Relaxed crystal structures

Zr3Ag4Zn2 (Cccm), relaxed in r2SCAN:
{"group": "Cccm", "cell": {"a": 8.111, "b": 14.082, "c": 5.641}, "sites": [["Zr", "4a", 0, 0, 0.25], ["Zr", "8h", 0, 0.3344, 0.25], ["Ag", "8l", 0.1591, 0.1668, 0], ["Ag", "8l", 0.1707, 0.5039, 0], ["Zn", "8l", 0.17, 0.8294, 0]]}

Zr3Sn4Sb2 (C2), relaxed in r2SCAN:
{"group": "C2", "cell": {"a": 5.56, "b": 9.654, "c": 7.633, "beta": 90.4}, "sites": [["Zr", "2a", 0, 0, 0], ["Zr", "4c", 0.2428, 0.2418, 0.6623], ["Sn", "2a", 0, 0.331, 0], ["Sn", "2a", 0, 0.6678, 0], ["Sn", "4c", 0.2458, 0.9086, 0.6695], ["Sb", "4c", 0.2454, 0.5751, 0.6673]]}

Zr3Sn4Sb2 (C222), relaxed in r2SCAN:
{"group": "C222", "cell": {"a": 5.576, "b": 9.629, "c": 7.635}, "sites": [["Zr", "2a", 0, 0, 0], ["Zr", "4k", 0.25, 0.25, 0.6752], ["Sb", "4g", 0, 0.3352, 0], ["Sn", "8l", 0.2483, 0.9158, 0.6633]]}

Sc5Ge4 (Pnma), no spin, relaxed in r2SCAN:
{"group": "Pnma", "cell": {"a": 7.166, "b": 13.772, "c": 7.228}, "sites": [["Sc", "4c", 0.2861, 0.25, 0.0025], ["Sc", "8d", 0.119, 0.1189, 0.3386], ["Sc", "8d", -0.0346, 0.1013, 0.8241], ["Ge", "4c", 0.9187, 0.25, 0.1203], ["Ge", "4c", 0.1582, 0.25, 0.6411], ["Ge", "8d", 0.2211, 0.9565, 0.5306]]}

Hf2Zr3Ge4 (P21/c), relaxed in r2SCAN:
{"group": "P2_1/c", "cell": {"a": 7.221, "b": 7.223, "c": 6.993, "beta": 109.88}, "sites": [["Hf", "4e", 0.3123, 0.1744, 0.4402], ["Zr", "2a", 0, 0, 0], ["Zr", "4e", 0.2524, 0.679, 0.2575], ["Ge", "4e", 0.0208, 0.1329, 0.6349], ["Ge", "4e", 0.4207, 0.5276, 0.657]]}

Zr3Ag4Zn2 (I4/mmm), relaxed in r2SCAN:
{"group": "I4/mmm", "cell": {"a": 3.005, "c": 36.283}, "sites": [["Zr", "2a", 0, 0, 0], ["Zr", "4e", 0, 0, 0.3261], ["Ag", "4e", 0, 0, 0.1138], ["Ag", "4e", 0, 0, 0.4402], ["Zn", "4e", 0, 0, 0.2289]]}
